Relaxed surfaces of NdTm3S6 (P21/m)

Miller indices refer to the conventional cell with roughly a = 11.0 Å, b = 3.9 Å, c = 11.2 Å, beta = 109.0°. A slab's termination, or an adsorbate's site, needn't be the most stable one. Unless it was free, the lattice is the bulk crystal's, which may come from another functional.

A (30-1) slab (6 Nd, 36 S and 18 Tm atoms), relaxed in r2SCAN:
60
Lattice="3.9359 0 0 0 31.8292 0 0 0 25.9462" pbc="T T F"
S 2.952 8.516 7.85
S 0.984 4.747 7.914
S 2.952 20.8 8.076
S 2.952 1.088 8.267
S 2.952 13.221 8.488
S 2.952 16.87 8.47
Tm 0.984 15.002 8.872
Tm 0.984 7.18 9.015
Tm 2.952 3.652 9.189
Nd 0.984 19.124 9.168
Tm 2.952 10.655 9.372
S 0.984 29.097 9.515
S 0.984 25.377 9.562
Tm 0.984 0.159 9.657
Nd 2.952 23.052 9.661
Tm 2.952 27.384 9.692
S 0.984 9.484 10.571
S 2.952 6.019 10.682
S 0.984 21.515 10.922
S 0.984 2.51 10.973
S 2.952 18.714 11.432
S 0.984 15.293 11.516
S 2.952 31.364 11.599
S 2.952 11.931 11.784
S 2.952 27.441 12.246
S 2.952 23.849 12.404
Tm 0.984 25.531 12.728
Tm 0.984 17.612 12.927
Tm 2.952 21.138 12.931
Nd 0.984 29.715 12.869
Tm 0.984 10.691 13.016
Tm 2.952 14.217 13.019
Nd 2.952 2.114 13.077
Tm 2.952 6.298 13.218
S 0.984 7.98 13.542
S 0.984 4.388 13.7
S 0.984 19.898 14.162
S 0.984 0.466 14.347
S 2.952 16.537 14.43
S 0.984 13.115 14.515
S 2.952 10.314 15.024
S 2.952 29.319 14.974
S 0.984 25.81 15.265
S 2.952 22.345 15.375
Tm 0.984 4.445 16.254
Nd 0.984 8.777 16.285
Tm 2.952 31.67 16.289
S 2.952 2.733 16.431
S 2.952 6.452 16.384
Tm 0.984 21.175 16.574
Nd 2.952 12.705 16.779
Tm 0.984 28.177 16.757
Tm 2.952 24.65 16.932
Tm 2.952 16.828 17.074
S 0.984 14.959 17.477
S 0.984 18.608 17.458
S 0.984 30.742 17.68
S 0.984 11.03 17.87
S 2.952 27.082 18.032
S 0.984 23.313 18.097

A (10-1) slab (4 Nd, 24 S and 12 Tm atoms), relaxed in r2SCAN with the first 20 atoms held:
40
Lattice="3.9359 0 0 0 12.8892 0 0 0 32.1305" pbc="T T F"
Tm 2.952 10.909 12.141
S 0.984 3.226 12.178
S 0.984 9.174 12.538
Tm 2.952 4.921 13.077
S 2.952 0.444 13.291
S 0.984 6.226 14.204
Tm 0.984 1.749 14.418
S 2.952 10.385 14.957
S 2.952 3.443 15.317
Tm 0.984 8.65 15.354
S 0.984 0.498 16.777
Nd 0.984 5.055 16.938
S 2.952 7.17 16.851
Tm 2.952 11.64 17.273
S 0.984 9.855 17.91
S 2.952 3.484 18.601
Tm 0.984 1.699 19.238
Nd 2.952 8.284 19.574
S 0.984 6.169 19.66
S 2.952 12.841 19.735
S 2.952 0.348 7.769
S 0.984 6.698 7.757
Nd 0.984 11.531 8.29
Tm 2.952 5.097 8.444
S 0.984 3.265 8.873
S 2.952 9.683 9.458
Tm 0.984 7.925 10.129
Nd 2.952 1.714 10.451
S 2.952 6.241 10.78
S 0.984 12.467 10.793
Tm 2.952 4.787 21.091
S 0.984 9.918 21.192
S 0.984 3.082 21.459
S 2.952 7.036 22.342
Tm 2.952 11.589 22.308
S 0.984 0.036 23.38
Tm 0.984 8.528 23.372
Tm 0.984 2.538 23.937
S 2.952 9.907 24.35
S 2.952 3.999 24.381

A (10-3) slab (6 Nd, 36 S and 18 Tm atoms), relaxed in r2SCAN with the first 22 atoms held:
60
Lattice="3.9359 0 0 0 31.0924 0 0 0 27.0921" pbc="T T F"
S 2.952 29.104 11.498
S 0.984 12.489 11.857
S 0.984 0.924 12.204
S 0.984 15.856 12.209
S 0.984 19.574 12.531
S 2.952 4.169 12.724
Tm 2.952 17.5 12.893
S 0.984 23.591 13.243
Tm 0.984 29.513 13.173
Tm 0.984 5.881 13.333
Nd 0.984 9.949 13.405
Nd 2.952 21.347 13.687
S 2.952 7.705 13.849
Tm 2.952 25.415 13.759
Tm 2.952 1.783 13.92
Tm 0.984 13.796 14.2
S 0.984 27.127 14.368
S 2.952 11.722 14.561
S 2.952 15.44 14.883
S 2.952 30.372 14.888
S 2.952 18.808 15.236
S 0.984 2.192 15.594
S 2.952 7.06 8.217
S 0.984 26.219 8.424
S 0.984 10.97 8.516
S 0.984 29.938 8.753
S 2.952 14.505 8.951
Tm 2.952 27.869 9.194
Tm 0.984 8.416 9.268
S 0.984 2.913 9.385
Tm 0.984 15.948 9.634
S 2.952 18.08 9.699
Tm 2.952 4.838 9.901
Nd 0.984 20.162 9.936
Nd 2.952 0.637 9.962
Tm 2.952 11.86 9.977
S 2.952 22.162 10.055
Tm 0.984 24.431 10.362
S 0.984 6.342 10.856
S 2.952 25.855 11.152
S 2.952 9.552 11.272
S 0.984 21.744 15.82
S 0.984 5.441 15.94
S 2.952 24.954 16.236
Tm 2.952 6.865 16.73
S 0.984 9.134 17.037
Tm 0.984 19.436 17.115
Nd 0.984 30.659 17.13
Nd 2.952 11.134 17.156
Tm 0.984 26.458 17.191
S 0.984 13.216 17.393
Tm 2.952 15.349 17.458
S 2.952 28.383 17.707
Tm 2.952 22.88 17.824
Tm 0.984 3.427 17.898
S 0.984 16.791 18.141
S 2.952 1.358 18.339
S 2.952 20.326 18.576
S 2.952 5.078 18.669
S 0.984 24.236 18.875
